Relaxed structures from a DFT study of gaseous InMe2(CH2tBu); name: dimethyl(neopentyl)indium

They can include metastable forms and fragments. An ion may have rearranged or come apart. Learned potentials proposed many of the starting structures.

The neutral form of InMe2(CH2tBu) (7 C, 17 H and 1 In atoms, singlet), relaxed in ωB97X-D3(BJ):
25
pbc="F F F"
In -0.262 1.727 -0.239
C -1.106 2.034 1.72
H -1.706 1.171 2.046
H -0.296 2.165 2.459
H -1.738 2.934 1.75
C -0.373 3.334 -1.673
H -0.408 4.321 -1.186
H -1.295 3.226 -2.269
H 0.476 3.314 -2.374
C 1.11 -2.579 -0.669
C 0.403 -1.366 -0.04
C 0.907 -1.187 1.4
C -1.111 -1.629 -0.021
C 0.701 -0.102 -0.866
H 2.201 -2.423 -0.701
H 0.764 -2.743 -1.703
H 0.916 -3.502 -0.096
H 0.4 -0.347 1.9
H 1.992 -0.987 1.413
H 0.726 -2.094 2.001
H -1.653 -0.803 0.472
H -1.352 -2.554 0.528
H -1.505 -1.732 -1.046
H 0.416 -0.266 -1.921
H 1.791 0.086 -0.885

The cation of InMe2(CH2tBu) (7 C, 17 H and 1 In atoms, charge +1, doublet), relaxed in ωB97X-D3(BJ):
25
pbc="F F F"
In -1.728 0.063 1.003
C -1.156 -1.332 2.459
H -0.243 -0.997 2.971
H -0.971 -2.308 1.988
H -1.97 -1.437 3.191
C -2.994 1.275 -0.146
H -4.041 0.977 0.004
H -2.738 1.181 -1.211
H -2.869 2.323 0.164
C 1.845 -0.992 0.275
C 1.081 0.048 -0.553
C 2.07 0.812 -1.477
C 0.021 -0.641 -1.435
C 0.457 1.102 0.323
H 2.622 -0.513 0.892
H 1.177 -1.557 0.944
H 2.343 -1.716 -0.387
H 2.589 0.085 -2.122
H 2.829 1.348 -0.888
H 1.548 1.535 -2.121
H -0.645 -1.305 -0.844
H 0.502 -1.306 -2.168
H -0.593 0.083 -1.992
H -0.046 1.946 -0.168
H 0.911 1.325 1.298

The anion of InMe2(CH2tBu) (7 C, 17 H and 1 In atoms, charge -1, doublet), relaxed in ωB97X-D3(BJ):
25
pbc="F F F"
In 0.452 2.079 -0.079
C -0.555 2.19 1.909
H -1.422 1.503 1.952
H 0.124 1.938 2.742
H -0.93 3.214 2.078
C -1.082 2.557 -1.624
H -1.335 3.631 -1.638
H -2.012 1.992 -1.421
H -0.728 2.277 -2.632
C 1.067 -2.469 -0.717
C 0.492 -1.182 -0.091
C 0.58 -1.303 1.438
C -0.985 -1.057 -0.5
C 1.281 0.055 -0.565
H 2.133 -2.583 -0.457
H 0.993 -2.432 -1.818
H 0.531 -3.372 -0.369
H 0.181 -0.401 1.924
H 1.63 -1.42 1.757
H 0.012 -2.178 1.806
H -1.458 -0.195 -0.004
H -1.557 -1.964 -0.232
H -1.077 -0.9 -1.588
H 1.343 0.039 -1.671
H 2.322 -0.02 -0.201

The neutral form of InMe(CH2tBu) (6 C, 14 H and 1 In atoms, doublet), relaxed in ωB97X-D3(BJ):
21
pbc="F F F"
In -1.918 -0.436 1.554
C -3.248 0.325 -0.004
H -4.294 0.039 0.18
H -3.182 1.425 -0.031
H -2.94 -0.061 -0.989
C 0.372 1.187 -0.651
C 0.856 -0.092 0.047
C 0.429 -1.317 -0.777
C 2.392 -0.062 0.135
C 0.262 -0.185 1.465
H 0.809 1.279 -1.659
H -0.724 1.198 -0.76
H 0.664 2.081 -0.075
H 0.889 -1.31 -1.778
H 0.725 -2.253 -0.275
H -0.666 -1.341 -0.923
H 2.733 0.801 0.73
H 2.85 0.013 -0.866
H 2.777 -0.976 0.616
H 0.705 -1.035 2.011
H 0.508 0.72 2.049

The cation of InMe(CH2tBu) (6 C, 14 H and 1 In atoms, charge +1, singlet), relaxed in ωB97X-D3(BJ):
21
pbc="F F F"
In -0.814 -0.371 1.758
C -2.542 0.026 2.854
H -3.119 -0.901 2.988
H -2.272 0.432 3.841
H -3.156 0.762 2.314
C -0.546 -0.587 -1.437
C 0.706 -0.03 -0.742
C 1.944 -0.282 -1.618
C 0.535 1.477 -0.502
C 0.901 -0.746 0.612
H -1.474 -0.377 -0.86
H -0.698 -0.122 -2.423
H -0.48 -1.677 -1.583
H 1.835 0.218 -2.593
H 2.855 0.108 -1.137
H 2.087 -1.358 -1.802
H 1.396 1.904 0.036
H 0.423 2.024 -1.45
H -0.381 1.706 0.088
H 1.782 -0.371 1.159
H 1.018 -1.835 0.495

The anion of InMe(CH2tBu) (6 C, 14 H and 1 In atoms, charge -1, singlet), relaxed in ωB97X-D3(BJ):
21
pbc="F F F"
In -0.531 -2.434 0.24
C 1.316 -3.488 -0.589
H 1.479 -3.181 -1.641
H 1.259 -4.592 -0.559
H 2.213 -3.174 -0.019
C -0.656 0.942 1.655
C -0.338 0.904 0.152
C -1.658 0.942 -0.635
C 0.484 2.159 -0.208
C 0.424 -0.389 -0.182
H 0.275 0.906 2.249
H -1.267 0.069 1.939
H -1.204 1.861 1.934
H -1.463 0.906 -1.721
H -2.234 1.862 -0.422
H -2.282 0.071 -0.378
H 0.724 2.168 -1.285
H -0.059 3.095 0.03
H 1.439 2.167 0.346
H 0.685 -0.398 -1.262
H 1.395 -0.398 0.356
